Relaxed structures: CaZnAl

The outermost plane of Al on both faces of a (100) film of CaZnAl was replaced by Mg, Ga or In. The film has 24 atoms in its cell. They relaxed, at the in-plane lattice that an earlier step gave it.

A (100) film of CaZnAl, about 9 Å thick (on the ordered crystal's own axes), relaxed in PBEsol:
24
Lattice="7.1984 0 0 0 7.7665 0 0 0 19.7646" pbc="T T F"
Ca 3.599 3.84 6.338
Ca 0 3.187 6.488
Al 1.329 6.145 6.468
Al 5.869 6.145 6.468
Zn 2.297 0.829 6.551
Zn 4.901 0.829 6.551
Ca 0 0.078 8.743
Al 2.234 2.325 8.725
Al 4.964 2.325 8.725
Zn 1.358 4.841 8.737
Zn 5.84 4.841 8.737
Ca 3.599 6.985 8.772
Zn 2.241 0.958 11.028
Zn 4.958 0.958 11.028
Ca 0 3.101 10.993
Ca 3.599 3.962 11.021
Al 1.365 6.208 11.039
Al 5.834 6.208 11.039
Zn 1.302 4.712 13.214
Zn 5.897 4.712 13.214
Al 2.27 2.262 13.296
Al 4.928 2.262 13.296
Ca 3.599 7.07 13.277
Ca 0 7.724 13.427

A (100) film of CaZnAl, about 9 Å thick (on the ordered crystal's own axes), relaxed in r2SCAN:
24
Lattice="7.1984 0 0 0 7.7665 0 0 0 19.7646" pbc="T T F"
Ca 3.599 3.835 6.269
Ca 0 3.191 6.442
Al 1.324 6.147 6.437
Al 5.875 6.147 6.437
Zn 2.3 0.828 6.513
Zn 4.899 0.828 6.513
Ca 0 0.067 8.733
Al 2.241 2.321 8.708
Al 4.957 2.321 8.708
Zn 1.37 4.844 8.715
Zn 5.829 4.844 8.715
Ca 3.599 6.999 8.771
Zn 2.229 0.961 11.05
Zn 4.969 0.961 11.05
Ca 0 3.116 10.993
Ca 3.599 3.951 11.031
Al 1.358 6.204 11.057
Al 5.841 6.204 11.057
Al 2.275 2.264 13.327
Al 4.923 2.264 13.327
Zn 1.3 4.711 13.252
Zn 5.899 4.711 13.252
Ca 3.599 7.074 13.323
Ca 0 7.719 13.495

A (100) film of CaZnAl, about 9 Å thick (on the ordered crystal's own axes), with Mg for the outermost Al, relaxed in PBEsol:
24
Lattice="7.1984 0 0 0 7.7665 0 0 0 20.0883" pbc="T T F"
Mg 1.504 6.258 6.248
Mg 5.694 6.258 6.248
Ca 3.599 3.745 6.596
Ca 0 3.001 6.678
Zn 2.349 0.973 6.761
Zn 4.85 0.973 6.761
Zn 1.356 4.806 8.814
Zn 5.842 4.806 8.814
Ca 0 7.746 8.812
Al 2.224 2.293 8.972
Al 4.974 2.293 8.972
Ca 3.599 6.986 9.002
Ca 0 3.102 11.086
Al 1.375 6.177 11.116
Al 5.823 6.177 11.116
Zn 2.243 0.923 11.275
Zn 4.955 0.923 11.275
Ca 3.599 3.863 11.276
Zn 1.25 4.856 13.328
Zn 5.948 4.856 13.328
Ca 3.599 6.884 13.41
Ca 0 7.629 13.493
Mg 2.095 2.375 13.841
Mg 5.103 2.375 13.841

A (100) film of CaZnAl, about 9 Å thick (on the ordered crystal's own axes), with Mg for the outermost Al, relaxed in r2SCAN:
24
Lattice="7.1984 0 0 0 7.7665 0 0 0 20.0883" pbc="T T F"
Mg 1.494 6.272 6.176
Mg 5.704 6.272 6.176
Ca 3.599 3.75 6.529
Ca 0 3.011 6.608
Zn 2.352 0.97 6.734
Zn 4.847 0.97 6.734
Zn 1.356 4.803 8.803
Zn 5.843 4.803 8.803
Ca 0 7.726 8.784
Al 2.232 2.291 8.952
Al 4.966 2.291 8.952
Ca 3.599 6.981 8.988
Ca 0 3.098 11.1
Al 1.367 6.174 11.136
Al 5.831 6.174 11.136
Zn 2.244 0.919 11.285
Zn 4.955 0.919 11.285
Ca 3.599 3.843 11.304
Zn 1.247 4.853 13.355
Zn 5.951 4.853 13.355
Ca 3.599 6.895 13.48
Ca 0 7.633 13.559
Mg 2.105 2.388 13.913
Mg 5.094 2.388 13.913

A (100) film of CaZnAl, about 9 Å thick (on the ordered crystal's own axes), with Ga for the outermost Al, relaxed in PBEsol:
24
Lattice="7.1984 0 0 0 7.7665 0 0 0 20.0883" pbc="T T F"
Ca 3.599 3.952 6.524
Zn 2.288 0.794 6.685
Zn 4.91 0.794 6.685
Ca 0 3.241 6.651
Ga 1.296 6.123 6.688
Ga 5.902 6.123 6.688
Ca 0 0.073 8.895
Al 2.237 2.322 8.862
Al 4.961 2.322 8.862
Zn 1.354 4.828 8.944
Zn 5.845 4.828 8.944
Ca 3.599 6.972 8.91
Zn 2.245 0.945 11.144
Zn 4.953 0.945 11.144
Ca 0 3.089 11.179
Ca 3.599 3.957 11.193
Al 1.362 6.205 11.226
Al 5.836 6.205 11.226
Ga 2.303 2.24 13.4
Ga 4.896 2.24 13.4
Zn 1.311 4.677 13.404
Zn 5.887 4.677 13.404
Ca 3.599 7.124 13.437
Ca 0 0.069 13.565

A (100) film of CaZnAl, about 9 Å thick (on the ordered crystal's own axes), with Ga for the outermost Al, relaxed in r2SCAN:
24
Lattice="7.1984 0 0 0 7.7665 0 0 0 20.0883" pbc="T T F"
Ca 3.599 3.944 6.449
Zn 2.293 0.801 6.634
Zn 4.905 0.801 6.634
Ca 0 3.245 6.602
Ga 1.293 6.121 6.661
Ga 5.905 6.121 6.661
Al 2.244 2.317 8.849
Al 4.954 2.317 8.849
Ca 0 0.064 8.878
Zn 1.366 4.828 8.927
Zn 5.832 4.828 8.927
Ca 3.599 6.986 8.899
Zn 2.233 0.944 11.161
Zn 4.965 0.944 11.161
Ca 0 3.102 11.19
Ca 3.599 3.947 11.21
Al 1.355 6.2 11.239
Al 5.843 6.2 11.239
Ga 2.306 2.237 13.427
Ga 4.893 2.237 13.427
Zn 1.306 4.685 13.455
Zn 5.892 4.685 13.455
Ca 3.599 7.129 13.486
Ca 0 0.06 13.639

A (100) film of CaZnAl, about 9 Å thick (on the ordered crystal's own axes), with In for the outermost Al, relaxed in PBEsol:
24
Lattice="7.1984 0 0 0 7.7665 0 0 0 20.0883" pbc="T T F"
Ca 3.599 3.743 6.416
In 1.462 6.134 6.446
In 5.737 6.134 6.446
Ca 0 3.162 6.639
Zn 2.317 0.922 6.7
Zn 4.882 0.922 6.7
Ca 0 0.062 8.857
Al 2.229 2.347 8.894
Al 4.969 2.347 8.894
Zn 1.332 4.817 8.931
Zn 5.866 4.817 8.931
Ca 3.599 6.964 8.934
Zn 2.267 0.934 11.157
Zn 4.932 0.934 11.157
Ca 0 3.08 11.154
Ca 3.599 3.946 11.231
Al 1.37 6.23 11.195
Al 5.828 6.23 11.195
Zn 1.282 4.805 13.388
Zn 5.916 4.805 13.388
Ca 3.599 7.045 13.45
In 2.138 2.25 13.643
In 5.061 2.25 13.643
Ca 0 7.626 13.672

A (100) film of CaZnAl, about 9 Å thick (on the ordered crystal's own axes), with In for the outermost Al, relaxed in r2SCAN:
24
Lattice="7.1984 0 0 0 7.7665 0 0 0 20.0883" pbc="T T F"
Ca 3.599 3.744 6.342
In 1.459 6.136 6.405
In 5.74 6.136 6.405
Ca 0 3.167 6.592
Zn 2.322 0.924 6.665
Zn 4.877 0.924 6.665
Ca 0 0.051 8.84
Al 2.238 2.345 8.875
Al 4.96 2.345 8.875
Zn 1.335 4.817 8.919
Zn 5.863 4.817 8.919
Ca 3.599 6.967 8.93
Zn 2.264 0.934 11.169
Zn 4.935 0.934 11.169
Ca 0 3.084 11.158
Ca 3.599 3.934 11.248
Al 1.361 6.228 11.213
Al 5.838 6.228 11.213
Zn 1.278 4.807 13.423
Zn 5.921 4.807 13.423
Ca 3.599 7.05 13.497
In 2.141 2.253 13.683
In 5.058 2.253 13.683
Ca 0 7.627 13.746
